Relaxed structures from a DFT study of interstitial H at the intrinsic stacking fault on (111) in ZnSe (F-43m)

They can include metastable forms and reference structures, such as a clean host or a free molecule. Learned potentials proposed many of the starting structures, and made any amorphous part.

A guest at one site (HSe96Zn96, charge +1), relaxed in r2SCAN:
193
Lattice="12.0207 -6.9402 0 0 13.8803 0 0 0 26.1967" pbc="T T T"
Zn 6.02 -3.473 0.004
Zn 10.018 -3.465 0.004
Zn 0.002 0.002 0.004
Zn 4.012 0.001 0.004
Zn 2.007 3.475 0.004
Zn 6.004 3.467 0.004
Zn 10.017 3.469 0.004
Zn 8.012 6.941 0.004
Zn 0.002 6.951 0.004
Zn 2.008 10.409 0.004
Se 8.016 0.002 2.443
Se 4.009 6.942 2.443
Se 6.016 -3.471 2.451
Se 10.019 -3.468 2.451
Se 0.002 0.002 2.451
Se 4.009 0.001 2.451
Se 2.005 3.472 2.451
Se 6.008 3.469 2.451
Se 10.019 3.472 2.451
Se 0.002 6.946 2.451
Se 8.016 6.941 2.451
Se 2.006 10.412 2.451
Zn 8.018 -4.627 3.267
Zn 2.005 -1.155 3.264
Zn 6.014 -1.156 3.259
Zn 10.019 -1.153 3.259
Zn 0.002 2.315 3.265
Zn 4.006 2.313 3.267
Zn 8.014 2.314 3.259
Zn 2.006 5.787 3.259
Zn 6.011 5.784 3.259
Zn 10.019 5.785 3.265
Zn 0.002 9.258 3.267
Zn 4.01 9.254 3.259
Se 8.018 -4.627 5.72
Se 2.005 -1.155 5.718
Se 6.013 -1.155 5.711
Se 10.018 -1.155 5.711
Se 0.002 2.315 5.718
Se 4.006 2.313 5.72
Se 8.016 2.314 5.711
Se 2.006 5.785 5.711
Se 6.011 5.785 5.711
Se 10.019 5.785 5.718
Se 0.002 9.258 5.72
Se 4.009 9.254 5.711
Zn 10.022 -5.783 6.529
Zn 4.011 -2.313 6.518
Zn 8.015 -2.311 6.521
Zn 2.003 1.157 6.529
Zn 6.014 1.158 6.521
Zn 10.019 1.157 6.521
Zn 0.002 4.631 6.518
Zn 4.009 4.629 6.521
Zn 8.013 4.627 6.518
Zn 2.006 8.097 6.521
Zn 6.011 8.098 6.521
Zn 0.002 11.571 6.529
Se 10.02 -5.782 8.991
Se 4.013 -2.314 8.975
Se 8.013 -2.309 8.977
Se 2.005 1.158 8.991
Se 6.016 1.159 8.977
Se 10.018 1.155 8.977
Se 0.002 4.633 8.975
Se 4.011 4.631 8.977
Se 8.012 4.626 8.975
Se 2.006 8.095 8.977
Se 6.009 8.099 8.977
Se 0.002 11.569 8.991
Zn 6.015 -3.47 9.793
Zn 10.019 -3.46 9.78
Zn 0.002 0.002 9.796
Zn 4.017 -0.002 9.78
Zn 8.016 0.002 9.796
Zn 2.006 3.48 9.78
Zn 6.009 3.47 9.793
Zn 10.012 3.467 9.78
Zn 0.002 6.945 9.793
Zn 4.009 6.942 9.796
Zn 8.008 6.938 9.78
Zn 2.013 10.407 9.78
Se 10.018 -3.448 12.246
Se 4.027 -0.008 12.246
Se 2.007 3.492 12.246
Se 10.002 3.46 12.246
Se 7.997 6.932 12.246
Se 2.023 10.4 12.246
Se 6.018 -3.472 12.259
Se 0.002 0.001 12.299
Se 8.016 0.001 12.262
Se 6.006 3.468 12.259
Se 0.002 6.948 12.259
Se 4.009 6.942 12.262
Zn 9.969 -5.753 13.024
Zn 2.055 1.187 13.024
Zn 0.002 11.511 13.024
Zn 4.017 -2.317 13.069
Zn 8.012 -2.307 13.082
Zn 6.019 1.159 13.082
Zn 10.017 1.152 13.082
Zn 0.002 4.638 13.069
Zn 4.013 4.633 13.082
Zn 8.007 4.623 13.069
Zn 2.008 8.092 13.082
Zn 6.006 8.099 13.082
Se 9.961 -5.748 15.515
Se 4.027 -2.322 15.535
Se 8.019 -2.311 15.547
Zn 0.002 0.001 15.524
Se 2.064 1.192 15.514
Se 6.011 1.155 15.547
Se 10.017 1.161 15.547
Se 0.002 4.649 15.535
Se 4.005 4.629 15.547
Se 7.998 4.618 15.535
Se 2.008 8.101 15.547
Se 6.013 8.095 15.547
Se 0.002 11.501 15.514
Zn 6.029 -3.478 16.375
Zn 10.036 -3.426 16.37
Zn 4.038 -0.034 16.37
Zn 8.016 0.001 16.371
Zn 1.989 3.514 16.37
Zn 5.996 3.462 16.375
Zn 9.974 3.464 16.37
Zn 4.009 6.942 16.371
Zn 7.987 6.906 16.37
Zn 0.002 6.961 16.375
Zn 2.051 10.405 16.37
H 0.001 0.001 17.712
Se 6.013 -3.469 18.825
Se 10.01 -3.461 18.822
Se 4.02 0.006 18.822
Se 8.016 0.002 18.822
Se 2.015 3.479 18.822
Se 6.011 3.471 18.825
Se 10.017 3.46 18.822
Se 0.002 6.943 18.825
Se 4.009 6.942 18.822
Se 8.004 6.946 18.822
Se 2.007 10.4 18.822
Se 0.002 0.002 19.184
Zn 8.009 -4.621 19.663
Zn 2.137 -1.231 19.728
Zn 6.026 -1.16 19.656
Zn 10.017 -1.141 19.656
Zn 4.016 2.319 19.663
Zn 8.005 2.306 19.656
Zn 0.002 2.468 19.728
Zn 9.887 5.709 19.728
Zn 2.008 5.799 19.656
Zn 5.999 5.78 19.656
Zn 0.002 9.247 19.663
Zn 4.02 9.246 19.656
Se 8.013 -4.624 22.104
Se 2.018 -1.163 22.15
Se 6.014 -1.156 22.101
Se 10.019 -1.153 22.101
Se 0.002 2.33 22.15
Se 4.011 2.316 22.104
Se 8.014 2.314 22.101
Se 2.005 5.787 22.101
Se 6.011 5.784 22.101
Se 10.006 5.777 22.15
Se 0.002 9.252 22.104
Se 4.01 9.254 22.101
Zn 10.004 -5.773 22.946
Zn 8.017 -2.309 22.929
Zn 2.02 1.167 22.946
Zn 6.014 1.155 22.929
Zn 10.015 1.158 22.929
Zn 4.007 4.632 22.929
Zn 2.009 8.098 22.929
Zn 6.01 8.095 22.929
Zn 0.002 11.551 22.946
Zn 4.032 -2.325 22.952
Zn 7.992 4.615 22.953
Zn 0.002 4.656 22.953
Se 10.018 -5.781 25.386
Se 4.015 -2.316 25.39
Se 8.017 -2.312 25.373
Se 2.007 1.159 25.386
Se 6.011 1.157 25.373
Se 10.018 1.16 25.373
Se 0.002 4.636 25.39
Se 4.007 4.628 25.373
Se 8.009 4.625 25.39
Se 2.006 8.1 25.373
Se 6.013 8.097 25.373
Se 0.002 11.567 25.386
Zn 8.016 0.002 26.192
Zn 4.009 6.942 26.192
